Relaxed surfaces of Ag2In2TeSe3 (C2)

Miller indices refer to the conventional cell with roughly a = 13.6 Å, b = 6.3 Å, c = 6.3 Å, beta = 117.0°. A slab's termination, or an adsorbate's site, needn't be the most stable one. Unless it was free, the lattice is the bulk crystal's, which may come from another functional.

A (001) slab (6 Ag, 6 In, 9 Se and 3 Te atoms), relaxed in r2SCAN+rVV10 with the first 10 atoms held:
24
Lattice="6.112 0 0 3.056 6.6702 0 0 0 30.2706" pbc="T T F"
Ag 6.098 4.945 12.007
Se 4.67 0.199 12.732
In 3.171 2.186 13.417
Se 4.639 4.203 14.055
In 3.171 6.221 14.693
Se 1.614 1.538 15.378
Ag 6.098 3.461 16.102
Te 7.662 5.604 16.821
Ag 3.042 1.077 17.539
Se 4.67 3.001 18.263
Se 7.626 4.108 7.234
Se 4.715 1.536 8.159
In 6.598 5.978 8.547
In 3.188 3.425 9.051
Se 4.513 5.539 9.954
Ag 5.806 0.873 10.43
Te 1.571 2.795 11.244
In 3.171 4.987 18.978
Se 1.546 0.407 19.602
In 6.082 2.365 20.389
Se 7.569 4.505 20.895
Ag 3.421 0.315 21.347
Ag 3.176 3.146 22.074
Te 5.164 1.666 22.901

A (101) slab (10 Ag, 10 In, 15 Se and 5 Te atoms), relaxed in r2SCAN+rVV10:
40
Lattice="6.112 0 0 0 17.0641 0 0 0 23.1501" pbc="T T F"
Se 4.739 10.908 6.742
Te 4.831 15.295 6.757
Se 4.525 6.735 6.975
Se 4.648 2.602 7.288
Ag 3.613 13.038 7.708
Ag 3.49 0.282 7.834
In 3.571 9.006 7.802
In 3.489 4.713 8.124
In 6.095 15.264 9.149
Ag 5.642 11.176 9.163
Ag 5.697 6.818 9.331
Se 1.474 13.097 9.25
In 0.09 2.36 9.357
Se 1.304 4.716 9.417
Se 1.566 0.281 9.548
Te 1.413 8.962 9.482
In 2.968 13.196 11.346
Ag 3.072 4.933 11.36
Se 4.631 15.211 11.407
Te 4.516 2.578 11.575
Se 4.541 11.11 11.575
Se 4.631 7.009 11.743
Ag 3.072 0.223 11.79
In 2.968 9.024 11.804
Se 1.566 4.875 13.602
Se 1.304 0.44 13.734
Te 1.413 13.258 13.668
In 0.09 2.796 13.793
Ag 5.697 15.402 13.819
Se 1.474 9.123 13.9
In 6.095 6.956 14.001
Ag 5.642 11.045 13.987
In 3.489 0.443 15.026
Ag 3.49 4.874 15.316
In 3.571 13.214 15.348
Ag 3.613 9.182 15.442
Se 4.648 2.554 15.862
Se 4.525 15.485 16.176
Te 4.831 6.925 16.393
Se 4.739 11.312 16.408

A (20-1) slab (6 Ag, 6 In, 9 Se and 3 Te atoms), relaxed in r2SCAN+rVV10 with the first 10 atoms held:
24
Lattice="6.112 0 0 3.056 6.7499 0 0 0 29.9382" pbc="T T F"
Se 4.67 5.602 11.805
Ag 6.098 3.567 12.666
Se 4.639 1.464 13.232
Ag 3.042 6.111 13.797
Se 7.726 4.076 14.658
In 3.171 2.097 15.251
Te 1.55 0 15.965
In 6.227 4.653 16.679
Se 4.67 2.674 17.272
Ag 6.098 0.639 18.133
Se 4.198 4.447 7.3
Ag 6.111 5.798 8.068
Ag 5.739 2.9 8.612
Se 4.808 0.404 9.182
In 3.308 5.054 9.628
Te 1.588 2.999 10.467
In 3.173 0.829 11.181
Se 7.657 5.293 18.741
Ag 3.356 3.474 19.423
Se 1.788 1.309 19.962
In 6.177 5.932 20.809
In 5.852 1.696 21.424
Te 4.473 4.014 21.862
Se 7.887 6.499 22.636

A (110) slab (6 Ag, 6 In, 9 Se and 3 Te atoms), relaxed in r2SCAN+rVV10 with the first 10 atoms held:
24
Lattice="6.2009 0 0 -3.0142 6.6892 0 0 0 30.044" pbc="T T F"
Ag 1.577 5.315 11.97
Te 3.187 3.189 12.637
In 1.567 1.104 13.388
Se 0.062 5.807 14.053
In -1.395 3.793 14.769
Se 0.086 1.778 15.385
Ag 1.782 6.389 15.957
Se 3.297 4.409 16.771
Ag 1.577 2.523 17.407
Te 3.187 0.396 18.074
Te 3.092 6.094 7.123
Se 3.191 1.859 8.312
In 1.998 4.098 8.572
In -1.384 6.674 9.194
Se -0.054 4.538 10.018
Ag 4.64 2.335 10.431
Se 0.137 0.511 11.29
In -1.482 5.022 18.878
Se 0.032 2.99 19.509
In 4.698 1.011 20.347
Se 3.125 5.542 20.88
Ag 1.981 3.046 21.166
Ag 1.764 0.217 21.884
Se 3.63 1.686 22.569

A (11-1) slab (6 Ag, 6 In, 9 Se and 3 Te atoms), relaxed in r2SCAN+rVV10 with the first 8 atoms held:
24
Lattice="7.337 0 0 -2.2437 7.0616 0 0 0 25.3979" pbc="T T F"
Se 4.368 0.836 11.635
Ag -0.303 6.908 11.553
In 4.427 3.419 11.736
Se -0.479 4.289 11.729
Te 0.644 0.722 13.813
In 0.759 3.465 13.845
Se 3.204 4.272 13.836
Ag 3.137 6.892 13.844
Se -0.339 4.481 6.798
Se 4.453 0.791 7.308
Ag 4.989 3.327 7.862
In -0.027 6.702 7.895
Ag 0.298 3.786 9.223
In 5.658 0.061 9.486
Se 0.732 1.032 9.463
Te 3.088 4.362 9.504
Se -0.541 4.313 15.938
Se 4.363 0.894 16.055
In -0.257 6.905 16.105
Ag 4.083 3.67 16.295
Ag 1.204 3.227 17.519
In 3.642 6.589 17.615
Se 0.762 0.697 18.212
Te 3.309 4.235 18.857

A (210) slab (10 Ag, 10 In, 15 Se and 5 Te atoms), relaxed in r2SCAN+rVV10 with the first 8 atoms held:
40
Lattice="6.2009 0 0 0.1724 17.0602 0 0 0 23.1055" pbc="T T F"
Ag 1.782 2.825 11.464
Se 3.297 0.69 11.604
Se 3.273 4.977 11.583
In 1.792 7.084 11.642
Se 3.249 9.221 11.605
In 1.739 11.316 11.608
Te 3.359 13.531 11.56
Ag 1.75 15.759 11.606
Se 3.508 9.407 6.789
Se 3.21 13.48 7.004
Te 3.255 0.676 7.147
Se 3.494 4.981 7.107
Ag 2.456 7.254 7.755
In 2.236 11.235 7.86
Ag 2.097 3.057 7.968
In 2.14 15.52 8.084
Ag 4.376 9.215 9.221
Ag 4.742 13.294 9.16
In 4.701 5.023 9.314
Te 0.201 7.239 9.364
Se 0.239 11.259 9.445
In 4.81 0.764 9.458
Se 0.049 2.881 9.492
Se 6.276 15.522 9.55
Te 6.204 2.945 13.612
Se 0.244 11.219 13.737
In 4.789 0.51 13.764
Se 0.236 7.204 13.753
Se 0.278 15.516 13.767
Ag 4.59 5.261 13.888
In 4.947 13.358 13.933
Ag 4.466 9.341 13.967
In 2.182 2.847 15.214
Ag 2.376 11.288 15.275
Ag 2.389 15.471 15.26
In 2.187 7.157 15.402
Se 3.34 0.699 15.913
Se 3.634 13.418 16.073
Se 3.276 4.931 16.175
Te 3.545 9.149 16.529

A (110) slab (6 Ag, 6 In, 9 Se and 3 Te atoms), relaxed in r2SCAN+rVV10 with the first 11 atoms held:
24
Lattice="6.2009 0 0 -3.0142 6.6892 0 0 0 30.1382" pbc="T T F"
In -1.395 3.793 11.449
Se 0.086 1.778 12.064
Ag 1.782 6.389 12.637
Se 3.297 4.409 13.451
Ag 1.577 2.523 14.087
Te 3.187 0.396 14.753
In -1.447 5.001 15.505
Se 0.062 3.014 16.17
In 4.806 1.001 16.886
Se 3.273 5.674 17.501
Ag 1.782 3.596 18.074
Se 0.558 0.423 7.643
Ag 4.939 1.99 8.176
Ag 1.929 5.943 9.025
Te 3.044 3.366 9.314
In 1.477 1.118 9.938
Se 0.035 5.864 10.738
Se 3.317 1.609 18.921
Ag -1.601 6.577 19.631
Te 0.036 4.336 20.125
In 4.762 2.116 21.065
In 2.212 4.74 21.719
Se 0.196 0.303 21.915
Se 3.167 2.78 22.95

A (11-1) slab (6 Ag, 6 In, 9 Se and 3 Te atoms), relaxed in r2SCAN+rVV10 with the first 8 atoms held:
24
Lattice="7.337 0 0 -2.2437 7.0616 0 0 0 25.3811" pbc="T T F"
In 5.55 0.011 11.585
Se 0.659 0.818 11.576
Ag 0.592 3.438 11.584
Te 3.191 4.33 11.553
Ag -0.303 6.908 13.646
Se 4.368 0.836 13.727
In 4.427 3.419 13.828
Se -0.479 4.289 13.822
Se 3.157 4.402 6.673
Te 0.72 0.76 7.058
In 1.18 3.384 7.794
Ag 3.443 6.622 7.9
Ag 4.105 3.698 8.975
Se -0.597 4.342 9.393
In -0.385 6.952 9.435
Se 4.249 0.955 9.528
Te 0.503 0.639 15.893
Se 3.174 4.393 15.901
In 0.77 3.394 15.956
Ag 5.064 0.089 16.22
Ag 4.654 2.937 17.475
In 0.1 6.673 17.653
Se -0.375 4.191 18.133
Se 4.362 0.679 18.647

A (100) slab (6 Ag, 6 In, 9 Se and 3 Te atoms), relaxed in r2SCAN+rVV10:
24
Lattice="6.112 0 0 0 6.2009 0 0 0 32.2523" pbc="T T F"
Se 1.394 3.798 6.689
Ag 0.856 2.027 8.362
In 2.734 4.307 8.674
Se 4.666 3.104 9.907
Te 1.498 0.144 10.148
In 3.225 1.767 11.622
Ag 5.874 4.679 11.607
Se 1.571 3.266 13.015
Se 4.653 0.233 13.151
Ag 2.992 4.875 14.511
In 0.155 1.723 14.574
Se 1.64 0.259 16.126
Te 4.639 3.359 16.126
Ag 2.992 1.843 17.742
In 0.155 4.995 17.678
Se 4.653 0.284 19.101
Se 1.571 3.452 19.238
Ag 5.874 2.04 20.646
In 3.225 4.951 20.63
Te 1.498 0.373 22.105
Se 4.666 3.614 22.346
In 2.734 2.411 23.579
Ag 0.856 4.691 23.891
Se 1.394 2.92 25.563

A (001) slab (8 Ag, 8 In, 12 Se and 4 Te atoms), relaxed in r2SCAN+rVV10 with the first 11 atoms held:
32
Lattice="6.112 0 0 3.056 6.6702 0 0 0 35.8022" pbc="T T F"
In 3.171 6.221 14.693
Se 1.614 1.538 15.378
Ag 6.098 3.461 16.102
Te 7.662 5.604 16.821
Ag 3.042 1.077 17.539
Se 4.67 3.001 18.263
In 3.171 4.988 18.948
Se 1.583 0.335 19.586
In 6.227 2.353 20.224
Se 7.726 4.34 20.91
Ag 6.098 6.264 21.634
Se 7.601 4.089 7.18
Se 4.706 1.529 8.112
In 6.579 5.971 8.482
In 3.17 3.416 8.995
Se 4.476 5.549 9.873
Ag 5.753 0.869 10.402
Te 1.567 2.757 11.189
Ag 6.078 4.896 11.86
Se 4.648 0.174 12.693
In 3.154 2.191 13.38
Se 4.666 4.202 14.012
Te 4.599 1.757 22.382
Ag 3.014 3.913 23.112
Se 4.697 5.791 23.87
In 6.226 1.104 24.531
Se 1.549 3.194 25.174
In 6.105 5.152 25.995
Se 4.533 0.627 26.47
Ag 3.428 3.105 26.918
Ag 3.193 5.938 27.652
Te 5.165 4.444 28.492

A (11-1) slab (10 Ag, 10 In, 15 Se and 5 Te atoms), relaxed in r2SCAN+rVV10 with the first 16 atoms held:
40
Lattice="7.337 0 0 -2.2437 7.0616 0 0 0 34.1033" pbc="T T F"
Te 0.644 0.722 13.813
In 0.759 3.465 13.845
Se 3.204 4.272 13.836
Ag 3.137 6.892 13.844
Ag 4.486 3.3 15.905
Se -0.423 4.29 15.987
Se 4.31 0.681 16.082
In -0.364 6.873 16.088
Se 0.657 0.664 18.189
Ag 0.59 3.284 18.197
Te 3.19 4.176 18.165
In 3.304 6.918 18.198
Se 4.366 0.682 20.34
Ag -0.305 6.754 20.258
In 4.425 3.266 20.441
Se -0.481 4.135 20.435
Se -0.368 4.449 6.729
Se 4.43 0.753 7.265
Ag 4.97 3.291 7.808
In -0.053 6.665 7.836
Ag 0.284 3.747 9.146
In 5.63 0.012 9.442
Se 0.699 0.999 9.4
Te 3.07 4.313 9.455
Ag -0.358 6.903 11.48
Se 4.366 0.785 11.603
In 4.391 3.383 11.709
Se -0.488 4.255 11.653
Te 0.671 0.532 22.551
In 0.721 3.295 22.59
Se 3.208 4.08 22.633
Ag 3.131 6.72 22.572
Se -0.553 4.131 24.702
Se 4.371 0.699 24.799
In -0.257 6.724 24.859
Ag 4.087 3.459 25.085
Ag 1.207 3.054 26.271
In 3.646 6.398 26.372
Se 0.761 0.52 26.962
Te 3.298 4.058 27.636

A (20-1) slab (8 Ag, 8 In, 12 Se and 4 Te atoms), relaxed in r2SCAN+rVV10 with the first 11 atoms held:
32
Lattice="6.112 0 0 3.056 6.7499 0 0 0 35.4045" pbc="T T F"
Se 7.726 4.076 14.658
In 3.171 2.097 15.251
Te 1.55 0 15.965
In 6.227 4.653 16.679
Se 4.67 2.674 17.272
Ag 6.098 0.639 18.133
Se 7.695 5.286 18.698
Ag 3.042 3.183 19.263
Se 1.614 1.148 20.124
In 6.227 5.919 20.717
Te 4.606 3.822 21.431
Se 4.203 4.434 7.242
Ag 6.112 5.778 8.03
Ag 5.724 2.873 8.56
Se 4.804 0.38 9.152
In 3.311 5.036 9.569
Te 1.605 2.962 10.387
In 3.18 0.799 11.166
Se 4.663 5.572 11.754
Ag 6.182 3.566 12.589
Se 4.645 1.497 13.194
Ag 3.041 6.126 13.76
In 6.257 1.726 22.186
Se 7.749 6.484 22.782
Ag 3.086 4.418 23.7
Se 1.559 2.353 24.258
Ag 3.397 0.549 24.92
Se 4.882 5.136 25.484
In 6.194 2.998 26.329
In 2.815 5.512 26.925
Te 4.49 1.078 27.374
Se 1.807 3.56 28.142

A (11-1) slab (10 Ag, 10 In, 15 Se and 5 Te atoms), relaxed in r2SCAN+rVV10 with the first 16 atoms held:
40
Lattice="7.337 0 0 -2.2437 7.0616 0 0 0 34.0865" pbc="T T F"
Ag -0.303 6.908 13.646
Se 4.368 0.836 13.727
In 4.427 3.419 13.828
Se -0.479 4.289 13.822
Te 0.644 0.722 15.905
In 0.759 3.465 15.938
Se 3.204 4.272 15.929
Ag 3.137 6.892 15.937
Ag 4.486 3.3 17.998
Se -0.423 4.29 18.08
Se 4.31 0.681 18.175
In -0.364 6.873 18.181
Se 0.657 0.664 20.282
Ag 0.59 3.284 20.29
Te 3.19 4.176 20.258
In 3.304 6.918 20.291
Se 3.162 4.39 6.606
Te 0.747 0.728 6.996
In 1.208 3.35 7.745
Ag 3.466 6.599 7.851
Ag 4.147 3.683 8.891
Se -0.559 4.304 9.36
In -0.354 6.914 9.368
Se 4.269 0.947 9.461
Se 0.702 0.782 11.509
Te 3.228 4.332 11.466
In 5.551 0.05 11.551
Ag 0.616 3.424 11.583
Ag -0.299 6.78 22.389
Se 4.394 0.692 22.51
Se -0.441 4.133 22.548
In 4.432 3.311 22.584
Te 0.523 0.497 24.64
In 0.788 3.254 24.697
Se 3.191 4.259 24.672
Ag 2.848 7.014 24.999
Ag 4.66 2.786 26.234
In 0.119 6.528 26.402
Se -0.362 4.046 26.872
Se 4.367 0.538 27.419
